Relaxed structures from a DFT study of an O vacancy near the interface of Al2O3 on Al0.25Ga0.75N(0001)

They can include metastable forms and reference structures, such as a clean host or a free molecule. Learned potentials proposed many of the starting structures, and made any amorphous part.

A periodic cell (Al142Ga112H8N150O157, charge +2), relaxed in HSE06:
569
Lattice="11.037 11.47 0 -11.92 11.47 0 -0.3357 -0.4538 23.5157" pbc="T T T"
N -8.421 12.358 0.014
N -6.34 14.659 0.043
N 2.536 4.002 0.13
N -0.514 4.772 0.149
N -3.606 5.496 0.096
N 5.159 14.67 0.053
N 2.118 15.487 0.093
N -0.958 16.271 0.113
N -4.071 16.969 0.066
N 0.369 21.559 0.055
N 0.367 1.675 0.212
N 4.712 6.302 0.195
N -4.542 8.612 0.172
N 6.902 8.599 0.173
N -7.516 9.336 0.244
N 3.914 9.352 0.199
N -0.083 13.175 0.199
N -3.2 13.881 0.183
N 8.301 13.861 0.18
N 4.284 17.788 0.203
N 1.731 7.098 0.264
N 9.118 10.916 0.325
N -5.38 11.645 0.325
N 6.096 11.644 0.319
N 1.302 18.561 0.275
N -1.881 19.318 0.314
N -1.436 7.828 0.362
N -2.374 10.925 0.381
Ga 2.529 10.633 0.702
Al -6.746 12.937 0.734
Ga -9.73 13.647 0.734
Ga 1.732 13.687 0.711
Ga -4.576 15.203 0.706
Ga 6.946 15.194 0.723
Ga -0.983 2.988 0.787
Ga 1.233 5.256 0.822
Ga -4.918 6.78 0.783
Al 3.485 7.584 0.828
Ga 0.355 8.382 0.827
Al 5.649 9.842 0.844
Ga -8.906 10.627 0.757
Ga -0.534 11.367 0.819
Al 4.768 12.951 0.758
Ga -1.449 14.496 0.768
Ga -7.596 15.944 0.771
Ga 3.897 15.967 0.776
Ga 0.788 16.74 0.8
Ga -2.344 17.479 0.808
Ga -5.381 18.237 0.777
Ga -0.088 19.827 0.849
Ga -0.956 22.803 0.81
Ga -1.884 5.983 0.85
Ga -2.809 9.086 0.926
Ga 8.66 9.091 0.893
Al -5.806 9.847 0.864
Al -3.647 12.204 0.912
Al 7.855 12.181 0.896
Al 3.049 19.062 0.85
N -0.961 2.967 2.729
N 4.313 4.5 2.727
N -4.952 6.806 2.735
N 6.518 6.806 2.729
N 3.395 7.574 2.712
N -5.818 9.896 2.749
N 5.645 9.897 2.728
N -8.928 10.672 2.717
N 2.54 10.687 2.667
N -6.752 12.872 2.676
N 4.726 12.873 2.669
N -9.767 13.643 2.706
N 1.716 13.651 2.675
N -1.406 14.451 2.712
N -4.528 15.207 2.696
N 6.96 15.198 2.705
N 3.878 15.971 2.723
N 0.801 16.777 2.749
N 2.957 19.038 2.733
N 1.241 5.31 2.765
N -1.86 6.012 2.79
N 0.398 8.327 2.77
N -2.754 9.092 2.833
N 8.715 9.092 2.808
N -0.531 11.385 2.752
N 10.947 11.369 2.751
N -3.685 12.163 2.78
N 7.798 12.152 2.768
N -2.31 17.489 2.76
N -0.052 19.78 2.789
Ga 4.748 6.293 3.348
Ga 3.855 9.378 3.33
Al -5.425 11.659 3.347
Al 6.059 11.651 3.339
Al -8.479 12.404 3.34
Al 2.994 12.408 3.325
Ga -6.287 14.671 3.327
Ga 5.197 14.676 3.332
Ga 2.11 15.457 3.344
Ga 0.369 1.692 3.366
Ga 2.551 3.979 3.35
Ga -0.522 4.744 3.399
Ga -3.647 5.51 3.372
Al 1.682 7.057 3.366
Ga -1.402 7.812 3.385
Ga -4.529 8.585 3.416
Ga 6.944 8.584 3.4
Ga -7.612 9.373 3.351
Ga 0.808 10.129 3.389
Ga -2.32 10.897 3.399
Ga 9.164 10.886 3.397
Ga -0.077 13.181 3.354
Ga 8.296 13.942 3.37
Ga -3.19 13.958 3.363
Ga -0.971 16.229 3.382
Ga -4.092 16.983 3.36
Ga 4.313 17.767 3.355
Al 1.239 18.522 3.374
Ga -1.856 19.282 3.381
Ga 0.368 21.586 3.399
N -5.404 11.651 5.244
N 6.074 11.65 5.237
N 2.959 12.37 5.239
N 0.312 1.719 5.32
N -2.699 2.476 5.323
N 2.542 3.978 5.3
N -3.672 5.547 5.32
N -6.687 6.317 5.309
N 4.789 6.321 5.305
N 1.664 7.041 5.264
N -1.44 7.841 5.333
N 6.981 8.568 5.35
N -7.642 9.389 5.3
N 3.832 9.394 5.28
N -10.655 10.127 5.343
N 0.827 10.133 5.331
N -2.307 10.844 5.346
N 9.169 10.839 5.347
N -8.518 12.368 5.257
N -0.128 13.2 5.306
N -3.14 13.954 5.317
N -6.28 14.689 5.282
N 5.198 14.686 5.281
N 2.102 15.449 5.291
N -0.994 16.183 5.338
N -4.113 17.021 5.311
N 1.221 18.508 5.271
N -1.889 19.312 5.331
N -0.55 4.706 5.352
N -4.495 8.564 5.361
Ga 2.096 2.193 5.949
Ga -4.067 3.734 5.922
Ga 4.317 4.512 5.892
Ga 1.225 5.258 5.949
Ga -1.875 6.028 5.921
Al -4.954 6.809 5.915
Al 6.525 6.811 5.908
Ga -8.053 7.585 5.918
Ga 3.426 7.589 5.91
Ga 0.35 8.331 5.931
Al -2.746 9.088 5.926
Al 8.729 9.087 5.931
Ga -5.852 9.872 5.916
Ga 5.625 9.87 5.91
Al -8.931 10.633 5.926
Al 2.55 10.636 5.918
Ga 7.84 12.148 5.928
Ga -3.64 12.156 5.921
Ga -6.749 12.903 5.903
Ga 4.73 12.9 5.899
Ga 1.655 13.667 5.941
Al -1.418 14.435 5.943
Ga -4.51 15.21 5.918
Ga 3.875 15.981 5.893
Ga 0.779 16.728 5.948
Ga -2.32 17.501 5.92
Ga -0.098 19.799 5.936
Ga -0.092 -0.083 5.966
Al -0.975 2.955 5.952
Ga -0.53 11.395 5.953
N 4.267 4.499 7.834
N -4.957 6.809 7.802
N 6.528 6.811 7.796
N -2.733 9.099 7.821
N 8.747 9.101 7.828
N -8.916 10.607 7.827
N 2.568 10.609 7.816
N 3.824 15.967 7.833
N -0.062 -0.052 7.924
N 2.057 2.228 7.927
N -0.983 2.903 7.862
N -4.049 3.7 7.872
N 1.25 5.228 7.926
N -1.866 6.011 7.862
N -8.051 7.622 7.872
N 3.43 7.626 7.865
N 0.35 8.316 7.878
N -5.9 9.879 7.861
N 5.58 9.877 7.859
N -0.497 11.421 7.908
N -3.641 12.179 7.877
N 7.838 12.176 7.886
N -6.763 12.918 7.853
N 4.715 12.917 7.85
N 1.617 13.7 7.917
N -1.424 14.378 7.853
N -4.488 15.175 7.87
N 0.806 16.697 7.923
N -2.307 17.486 7.861
N -0.098 19.787 7.885
Ga -6.729 6.297 8.422
Ga 4.755 6.301 8.414
Ga -4.527 8.621 8.434
Ga 6.956 8.62 8.439
Ga -6.297 14.707 8.44
Ga 5.178 14.707 8.443
Al 0.328 1.688 8.542
Al -2.735 2.45 8.458
Al 2.57 3.971 8.479
Ga -0.573 4.718 8.495
Ga -3.647 5.524 8.459
Ga 1.679 7.052 8.504
Ga -1.423 7.796 8.486
Al -7.626 9.379 8.47
Al 3.854 9.38 8.469
Ga -10.673 10.095 8.537
Ga 0.811 10.096 8.521
Ga -2.287 10.889 8.477
Ga 9.19 10.886 8.501
Ga -5.423 11.663 8.498
Ga 6.055 11.661 8.501
Ga -8.524 12.39 8.509
Ga 2.952 12.392 8.503
Al -0.114 13.162 8.529
Al -3.177 13.922 8.451
Al 2.126 15.443 8.477
Ga -1.018 16.192 8.498
Ga -4.083 16.997 8.465
Ga 1.231 18.524 8.505
Ga -1.868 19.266 8.504
N -2.711 2.476 10.342
N -6.723 6.272 10.349
N 4.764 6.279 10.337
N -3.152 13.941 10.335
N 2.647 3.978 10.394
N -3.685 5.539 10.406
N -1.42 7.763 10.434
N -4.553 8.7 10.371
N 6.932 8.698 10.376
N -7.63 9.411 10.369
N 3.85 9.414 10.371
N -2.265 10.882 10.42
N -6.322 14.739 10.379
N 5.15 14.741 10.383
N 2.2 15.451 10.39
N -4.115 17.009 10.415
N 0.302 1.682 10.497
N -0.61 4.697 10.468
N 1.691 7.02 10.483
N -10.633 10.044 10.504
N 0.854 10.041 10.485
N 9.207 10.886 10.452
N -5.462 11.673 10.459
N 6.016 11.673 10.467
N -8.548 12.357 10.482
N 2.923 12.359 10.474
N -0.143 13.152 10.482
N -1.052 16.171 10.469
N 1.241 18.496 10.481
N -1.866 19.232 10.453
Ga -4.085 3.719 10.917
Ga 1.226 5.191 10.89
Ga -4.521 15.188 10.911
Ga 0.78 16.67 10.889
Al -1.027 2.931 11.034
Al 4.379 4.561 10.985
Ga -4.988 6.871 10.952
Ga 6.499 6.866 10.959
Ga -7.998 7.598 10.966
Ga 3.492 7.595 10.974
Ga -2.739 9.11 10.963
Ga 8.741 9.108 11.001
Al -5.896 9.914 10.999
Al 5.59 9.905 10.991
Ga -3.639 12.154 11.04
Ga -6.792 12.98 11.027
Ga 4.678 12.979 11.023
Ga 1.64 13.696 11.046
Al -1.472 14.404 11.021
Al 3.926 16.025 11
Ga 2.089 2.221 11.053
Ga -1.949 6.011 11.125
Ga 0.337 8.253 11.122
Al -8.93 10.598 11.112
Al 2.548 10.603 11.108
Ga -0.505 11.283 11.143
Ga 7.836 12.163 11.051
Ga -0.11 19.726 11.143
Ga -11.984 11.285 11.181
Ga -2.389 17.482 11.168
H -3.588 12.153 12.575
H 7.873 12.221 12.593
O 1.121 4.953 12.726
O 6.591 7.341 12.729
O -4.916 7.365 12.725
O -6.178 9.925 12.744
O 5.327 9.9 12.737
O 0.69 16.453 12.724
O -7.635 7.484 12.778
O 3.871 7.477 12.782
O -2.433 8.96 12.789
O -1.521 14.453 12.849
O 6.877 14.833 12.754
O -4.585 14.851 12.75
O -7.195 16.222 12.756
O 4.245 16.199 12.79
O -2.861 20.428 12.827
O -1.075 2.953 12.868
O -0.24 10.686 12.941
O -8.904 10.782 12.908
O 2.582 10.806 12.919
O -7.154 13.469 12.862
O 4.294 13.465 12.853
O 1.903 2.393 12.992
O -2.521 6.106 12.953
O 0.221 7.859 13.029
O 1.444 13.883 12.973
O -2.923 17.582 13.009
O -0.217 19.344 13.048
O -0.698 22.195 12.994
Al -3.351 7.659 13.522
Al 0.537 3.484 13.64
Al 5.236 14.824 13.64
Al -6.221 14.856 13.63
Al 0.077 14.991 13.624
Al -3.77 19.114 13.558
Al -2.736 2.812 13.736
Al -6.199 8.312 13.688
Al 5.32 8.283 13.701
Al -3.16 14.341 13.733
Al 3.99 6.032 13.799
Al 0.828 6.354 13.766
Al 4.162 10.72 13.831
Al 3.519 17.515 13.792
Al 0.378 17.838 13.785
Al -0.918 9.201 13.868
Al -7.341 10.766 13.872
Al -1.352 20.66 13.94
Al -8.566 13.606 13.99
Al 2.877 13.589 13.98
Al -10.338 11.133 14.177
Al 1.108 11.146 14.167
O -0.387 5.424 14.636
O 2.398 6.16 14.645
O 8.244 12.73 14.636
O -3.259 12.752 14.561
O -0.821 16.883 14.639
Al -2.167 5.667 14.678
O 1.95 17.621 14.667
O -4.521 8.554 14.78
O 6.953 8.551 14.764
O 5.053 11.866 14.843
Al -2.599 17.182 14.796
O -6.398 6.771 14.904
O 5.091 6.772 14.93
O -1.935 7.572 14.901
O -7.249 9.312 14.888
O 4.227 9.305 14.881
O -6.336 11.857 14.864
O -0.081 12.283 14.932
O 3.708 14.892 14.915
O -7.762 14.984 14.856
O -2.461 3.95 15.024
O -8.765 12.114 14.987
O 2.602 12.168 15.045
O -2.364 19.073 15.007
O 0.462 0.796 15.064
O 0.698 9.641 15.114
O -2.014 10.169 15.076
O 9.482 10.186 15.124
O -5.224 14.397 15.099
O 6.262 14.361 15.087
O -2.88 15.423 15.058
O 0.307 21.108 15.124
Al -1.808 11.903 15.189
Al 9.739 11.905 15.252
O 0.814 3.355 15.384
Al 6.582 12.532 15.433
Al -4.852 12.585 15.445
O 0.359 14.817 15.361
O -3.94 5.861 15.556
O -4.401 17.309 15.553
Al 8.013 9.523 15.838
Al -3.489 9.572 15.835
Al -5.016 7.214 15.972
Al 6.503 7.229 16.019
Al -3.965 4.125 16.174
Al -4.386 15.594 16.21
Al -0.126 4.741 16.33
Al -0.578 16.189 16.327
Al 2.37 6.315 16.416
O 7.252 10.991 16.392
O -4.132 11.062 16.435
Al -7.348 12.216 16.388
Al 4.018 12.229 16.384
Al 0.047 13.364 16.435
Al 1.904 17.79 16.438
Al 0.551 1.926 16.555
Al -7.448 9.022 16.581
Al 4.003 9.025 16.562
Al -7.528 15.317 16.596
Al 3.895 15.268 16.64
Al -1.881 7.438 16.685
O -8.964 8.075 16.746
O 2.49 8.085 16.742
Al 0.938 9.042 16.729
O -1.671 12.753 16.701
O -1.158 1.265 16.777
O -2.188 17.141 16.848
Al 0.546 20.569 16.769
O -1.721 5.702 16.876
O 0.779 6.088 16.935
O 0.314 17.534 16.947
Al -2.297 18.927 16.931
O -3.418 8.249 17.028
O 5.684 12.781 17.042
O -3.953 19.639 17.001
O -5.698 12.838 17.076
O -8.066 13.719 17.146
O -6.14 7.939 17.219
O 5.282 7.954 17.236
O 5.493 15.864 17.217
O 3.305 5.106 17.297
O -0.704 8.631 17.305
O -7.465 10.657 17.326
O 3.365 13.695 17.328
O -5.958 15.878 17.259
O 2.844 16.564 17.319
O -1.109 20.218 17.305
O 3.879 10.663 17.358
O -0.209 3.395 17.547
O -0.61 14.834 17.554
O -2.98 3.69 17.66
O 0.894 12.531 17.731
O -3.385 15.1 17.7
Al -1.86 2.366 17.946
Al 6.733 11.744 17.912
Al -4.652 11.825 17.966
O -10.404 12.808 18.013
Al -2.24 13.784 17.986
O -9.897 9.803 18.344
O 1.421 9.764 18.329
Al -2.372 5.213 18.577
O 8.049 12.558 18.642
Al -2.823 16.675 18.569
O -3.273 12.48 18.777
Al -8.632 13.702 18.823
Al 1.113 11.387 18.939
O -2.185 18.572 18.88
O -1.814 7.001 19.046
Al -6.344 7.615 18.96
Al 5.043 7.581 18.954
Al -1.383 8.712 18.954
Al 5.523 16.054 19.015
Al -1.62 20.67 18.981
O -5.464 10.718 19.078
O 5.908 10.69 19.068
Al -10.377 11.378 19.097
Al 3.064 13.791 19.076
Al -6.018 16.014 19.075
O 2.116 3.588 19.212
O 8.697 10.01 19.206
Al 4.114 10.532 19.217
Al -7.315 10.588 19.227
Al 2.522 16.728 19.228
O -1.057 22.383 19.184
Al 0.299 3.312 19.329
Al 2.943 5.205 19.254
O -6.764 5.935 19.291
O 4.65 5.92 19.321
O -7.689 8.749 19.252
O 3.699 8.741 19.28
O -2.496 10.048 19.301
Al -0.104 14.849 19.325
O 1.745 15.014 19.26
O 1.707 6.576 19.442
O 1.277 18.039 19.366
O -0.926 2.042 19.477
O -0.802 4.788 19.511
Al 1.885 8.392 19.492
O -8.488 11.991 19.465
O -1.175 13.436 19.47
O -7.129 14.67 19.544
O -1.247 16.287 19.493
Al 1.535 19.85 19.513
O -3.911 5.101 19.598
Al 9.412 11.843 19.559
O 2.775 11.947 19.635
O 4.533 14.682 19.595
O -4.372 16.575 19.582
Al 7.126 9.591 19.715
Al -4.218 9.654 19.694
Al -0.607 18.041 19.68
Al -0.15 6.46 19.774
O 6.461 8.021 19.818
O -4.88 8.067 19.765
Al -1.865 11.84 19.788
O 0.051 8.342 19.959
O -0.294 19.892 19.951
O -0.06 11.049 20.295
O -10.311 11.118 21.008
O 0.559 3.476 21.229
O 3.042 5.026 21.183
O 1.971 9.047 21.205
O -7.45 10.546 21.187
O 4.132 10.584 21.177
O -5.203 13.475 21.228
O 0.139 15.024 21.213
O 2.655 16.54 21.15
O -9.398 8.601 21.331
O 8.862 11.984 21.291
O 6.291 13.425 21.286
O 3.082 13.754 21.35
O -2.598 12.003 21.402
O -8.505 13.667 21.43
Al -6.693 14.329 21.435
O -6.124 16.161 21.418
O -1.109 17.752 21.443
O -2.535 3.742 21.5
O -5.644 4.726 21.492
O -0.652 6.22 21.518
Al 0.218 9.558 21.48
O -4.23 9.714 21.465
O 7.24 9.672 21.485
Al -8.72 11.843 21.545
Al 4.913 14.419 21.523
O -2.97 15.223 21.474
Al -4.325 16.516 21.521
Al -3.855 5.045 21.552
O -3.475 6.831 21.621
O -6.615 7.588 21.552
O 4.753 7.583 21.575
Al 3.114 11.984 21.615
O -3.918 18.319 21.602
O -1.89 20.659 21.606
Al 0.051 20.984 21.62
Al -4.828 8.025 21.736
O -1.567 9.107 21.663
Al 1.826 15.087 21.737
Al -1.317 15.938 21.715
Al 2.248 3.538 21.767
Al -0.869 4.396 21.761
Al 4.461 5.816 21.845
Al 6.602 7.999 21.753
Al -3.603 13.517 21.816
Al 7.92 13.481 21.804
Al -7.783 8.942 21.896
Al 3.634 8.979 21.856
Al 4.056 17.326 21.861
Al 8.756 10.381 22.023
Al -2.298 18.926 22.001
Al -1.868 7.38 22.065
Al -2.759 10.383 22.102
H 0.022 1.209 22.708
H -0.463 12.708 22.697
H 1.341 6.613 22.763
H -5.689 11.178 22.817
H 5.825 11.176 22.813
H 0.935 18.139 22.772
N 0.421 9.695 23.48
N 2.729 11.932 23.462
